Relaxed point defects in Ti3CO2 (Fddd)

Each is one defect in a periodic cell, named by the atoms that it adds and removes. Nearby atoms may have rearranged, and its site needn't be the most stable one. Unless it was free, the lattice is the bulk crystal's, which may come from another functional.

One interstitial He atom (C12HeO24Ti36), relaxed in r2SCAN with the lattice free:
73
Lattice="0 -8.616 -0.0001 0.0122 -4.3081 -9.1165 9.1675 8.6161 9.1043" pbc="T T T"
Ti 2.197 -3.224 -6.855
O 0.793 -7.543 -5.358
Ti 0.733 -9.784 -5.276
Ti 3.779 -5.472 -5.27
Ti 0.866 -5.288 -5.282
C 0.801 -3.23 -5.327
Ti 5.293 -7.635 -3.866
Ti 2.38 -7.445 -3.882
Ti 2.255 -3.323 -3.88
C 2.322 -5.383 -3.819
O 2.317 -1.076 -3.787
O 0.793 -7.536 -2.327
O 3.843 -7.536 -2.277
Ti 0.926 -5.383 -2.308
Ti 3.71 -5.383 -2.296
O 0.789 -3.232 -2.286
O 3.847 -3.232 -2.318
Ti 0.658 -1.074 -2.295
Ti 3.978 -1.074 -2.309
Ti 6.764 -1.075 -2.304
C 2.314 -5.383 -0.785
O 5.384 -5.389 -0.809
O 2.319 -1.076 -0.817
C 5.364 -1.073 -0.784
Ti 2.256 -7.445 -0.722
Ti 2.381 -3.323 -0.725
Ti 5.305 -3.126 -0.722
Ti 5.441 0.988 -0.725
Ti 8.375 1.162 -0.737
O 6.92 -3.147 0.638
Ti 6.977 3.099 0.593
C 0.801 -7.537 0.723
Ti 0.858 -5.472 0.666
Ti 3.77 -5.288 0.678
C 3.835 -3.23 0.723
Ti 3.904 -1.168 0.672
Ti 0.734 -0.982 0.66
Ti 6.836 -0.982 0.658
C 6.911 1.073 0.724
O 0.787 -3.24 0.75
O 3.844 1.073 0.754
Ti 8.634 -3.187 2.237
O 2.319 -1.068 2.241
O 8.431 -1.086 2.23
Ti 5.512 1.058 2.246
O 8.57 3.146 2.238
O 2.306 -5.376 2.271
Ti 2.439 -3.223 2.251
Ti 5.169 -3.187 2.263
O 5.372 -1.086 2.27
Ti 8.292 1.058 2.253
O 5.234 3.146 2.262
He 6.902 4.273 2.251
C 3.823 -3.229 3.789
Ti 6.967 -0.982 3.842
O 3.837 1.068 3.761
C 6.893 1.073 3.776
O 6.883 -3.146 3.863
Ti 6.826 3.099 3.907
Ti 3.889 3.326 3.852
Ti 8.363 0.988 5.226
Ti 5.428 1.162 5.237
Ti 8.499 5.49 5.222
O 5.369 -1.077 5.325
C 8.44 -1.073 5.284
C 5.354 3.227 5.296
O 8.419 3.227 5.309
Ti 7.039 -1.075 6.803
O 6.895 1.079 6.828
O 6.896 5.387 6.789
O 8.422 3.231 8.292
C 8.437 7.535 8.321
Ti 8.511 0.98 8.366

One O vacancy (C16O31Ti48), relaxed in r2SCAN:
95
Lattice="0 -4.2972 -9.084 6.1026 -8.5943 0 0 -17.1887 0" pbc="T T T"
Ti 3.868 -22.652 -8.395
Ti 0.83 -18.349 -8.393
Ti 3.759 -18.169 -8.394
Ti 3.91 -14.072 -8.389
Ti 0.698 -13.88 -8.397
Ti 0.788 -9.735 -8.372
Ti 3.72 -9.564 -8.39
Ti 0.737 -5.303 -8.368
C 3.778 -24.704 -8.328
C 0.765 -20.424 -8.332
O 3.813 -20.412 -8.305
O 0.762 -16.115 -8.305
C 3.851 -16.119 -8.33
C 0.761 -11.805 -8.327
O 3.815 -11.817 -8.307
O 5.329 -26.856 -6.836
Ti 5.193 -24.709 -6.82
O 5.338 -22.566 -6.798
O 2.307 -22.537 -6.815
Ti 2.152 -20.409 -6.821
Ti 5.477 -20.416 -6.817
O 2.294 -18.258 -6.799
O 5.326 -18.289 -6.816
Ti 2.436 -16.11 -6.823
Ti 5.262 -16.124 -6.806
O 2.297 -13.964 -6.837
O 5.336 -13.951 -6.783
Ti 2.152 -11.814 -6.812
Ti 5.476 -11.816 -6.816
O 2.292 -9.681 -6.781
Ti 2.369 -7.514 -6.804
C 3.8 -24.704 -5.307
C 0.764 -20.405 -5.299
O 3.815 -20.413 -5.318
O 0.761 -16.113 -5.335
C 3.83 -16.119 -5.311
C 0.762 -11.823 -5.296
O 3.813 -11.816 -5.316
O 0.765 -7.521 -5.311
Ti 3.741 -22.645 -5.229
Ti 0.693 -18.343 -5.24
Ti 3.888 -18.178 -5.234
Ti 3.751 -14.056 -5.236
Ti 0.832 -13.881 -5.239
Ti 0.701 -9.763 -5.239
Ti 3.88 -9.578 -5.23
Ti 0.827 -5.28 -5.239
Ti 2.22 -20.502 -3.851
Ti 5.275 -16.204 -3.854
Ti 2.35 -16.023 -3.853
Ti 2.222 -11.915 -3.85
Ti 5.405 -11.718 -3.855
Ti 2.354 -7.43 -3.851
Ti 5.279 -24.799 -3.848
O 5.333 -22.561 -3.764
Ti 5.412 -20.323 -3.846
O 2.297 -18.258 -3.772
C 5.346 -18.264 -3.786
C 2.291 -13.967 -3.79
O 5.336 -13.964 -3.763
O 2.293 -9.673 -3.756
C 5.344 -9.666 -3.785
C 2.28 -5.371 -3.782
Ti 3.667 -22.558 -2.26
O 3.82 -20.416 -2.293
Ti 0.629 -18.259 -2.263
Ti 3.954 -18.269 -2.266
O 0.761 -16.114 -2.291
O 3.816 -16.116 -2.265
Ti 0.898 -13.967 -2.273
Ti 3.678 -13.963 -2.267
O 3.809 -11.813 -2.296
Ti 0.631 -9.673 -2.266
Ti 3.96 -9.665 -2.262
O 0.765 -7.52 -2.281
Ti 0.895 -5.369 -2.256
O 0.762 -3.221 -2.304
O 0.764 -11.819 -2.248
O 3.813 -7.518 -2.247
O 5.329 -22.555 -0.771
C 5.339 -18.265 -0.75
O 2.308 -18.23 -0.806
C 2.289 -13.964 -0.752
O 5.319 -14.002 -0.803
O 2.303 -9.67 -0.767
Ti 5.405 -24.799 -0.691
Ti 2.306 -20.454 -0.72
Ti 5.257 -20.323 -0.685
Ti 5.407 -16.21 -0.696
Ti 2.222 -16.019 -0.699
Ti 2.373 -11.907 -0.688
Ti 5.321 -11.773 -0.722
C 5.36 -9.683 -0.742
Ti 2.221 -7.429 -0.688
C 2.27 -5.356 -0.74
